Relaxed surfaces of Y2Cu3 (Cmcm)

Miller indices refer to the conventional cell with roughly a = 3.7 Å, b = 25.4 Å, c = 4.3 Å. A slab's termination, or an adsorbate's site, needn't be the most stable one. Unless it was free, the lattice is the bulk crystal's, which may come from another functional.

A (010) slab (6 Cu and 4 Y atoms), relaxed in RPBE:
10
Lattice="3.6834 0 0 0 4.3128 0 0 0 25.8575" pbc="T T F"
Y 0 3.235 7.711
Cu 1.842 1.078 8.537
Cu 1.842 3.235 9.881
Y 0 1.078 11.082
Cu 1.842 3.235 12.336
Cu 1.842 1.078 13.522
Y 0 3.235 14.776
Cu 1.842 1.078 15.977
Cu 1.842 3.235 17.321
Y 0 1.078 18.146

A (010) slab with H2O added as an adsorbate (12 Cu, 2 H, 1 O and 8 Y atoms), relaxed in RPBE with the first 14 atoms held:
23
Lattice="3.6834 4.3128 0 -3.6834 4.3128 0 0 0 25.8575" pbc="T T F"
Y 0 3.235 6.461
Y 0 7.547 6.461
Cu -1.842 5.391 7.287
Cu 1.842 5.391 7.287
Cu -1.842 3.235 8.631
Cu 1.842 3.235 8.631
Y 0 1.078 9.832
Y 0 5.391 9.832
Cu -1.842 3.235 11.086
Cu 1.842 3.235 11.086
Cu -1.842 5.391 12.272
Cu 1.842 5.391 12.272
Y 0 3.235 13.526
Y 0 7.547 13.526
Cu -1.888 5.406 14.732
Cu 1.885 5.407 14.732
Cu -1.985 3.254 16.092
Cu 1.982 3.254 16.09
Y -0.001 5.276 16.839
Y -0.001 1.261 17.02
H -2.909 3.897 19.09
H 2.916 3.898 19.097
O 0.004 0.186 19.245

A (010) slab with H2O added as an adsorbate (12 Cu, 2 H, 1 O and 8 Y atoms), relaxed in RPBE with the first 14 atoms held:
23
Lattice="3.6834 4.3128 0 -3.6834 4.3128 0 0 0 25.8575" pbc="T T F"
Y 0 3.235 6.461
Y 0 7.547 6.461
Cu -1.842 5.391 7.287
Cu 1.842 5.391 7.287
Cu -1.842 3.235 8.631
Cu 1.842 3.235 8.631
Y 0 1.078 9.832
Y 0 5.391 9.832
Cu -1.842 3.235 11.086
Cu 1.842 3.235 11.086
Cu -1.842 5.391 12.272
Cu 1.842 5.391 12.272
Y 0 3.235 13.526
Y 0 7.547 13.526
Cu -1.841 5.391 14.716
Cu 1.842 5.391 14.738
Cu 1.842 3.209 16.036
Cu -1.841 3.26 16.036
Y -0.011 1.078 16.928
Y 0.012 5.391 16.928
O 1.843 5.391 18.872
H 1.843 4.59 19.442
H 1.843 6.192 19.442

A (010) slab with NH3 added as an adsorbate (12 Cu, 3 H, 1 N and 8 Y atoms), relaxed in RPBE with the first 14 atoms held:
24
Lattice="3.6834 4.3128 0 -3.6834 4.3128 0 0 0 25.8575" pbc="T T F"
Y 0 3.235 6.461
Y 0 7.547 6.461
Cu -1.842 5.391 7.287
Cu 1.842 5.391 7.287
Cu -1.842 3.235 8.631
Cu 1.842 3.235 8.631
Y 0 1.078 9.832
Y 0 5.391 9.832
Cu -1.842 3.235 11.086
Cu 1.842 3.235 11.086
Cu -1.842 5.391 12.272
Cu 1.842 5.391 12.272
Y 0 3.235 13.526
Y 0 7.547 13.526
Cu -1.866 5.398 14.728
Cu 1.868 5.398 14.728
Cu -1.906 3.245 16.074
Cu 1.909 3.244 16.074
Y 0.002 5.343 16.852
Y 0.002 1.156 17.015
N -0.002 0.85 19.543
H -2.844 4.647 19.824
H 2.875 4.583 19.802
H -0.041 1.713 20.095
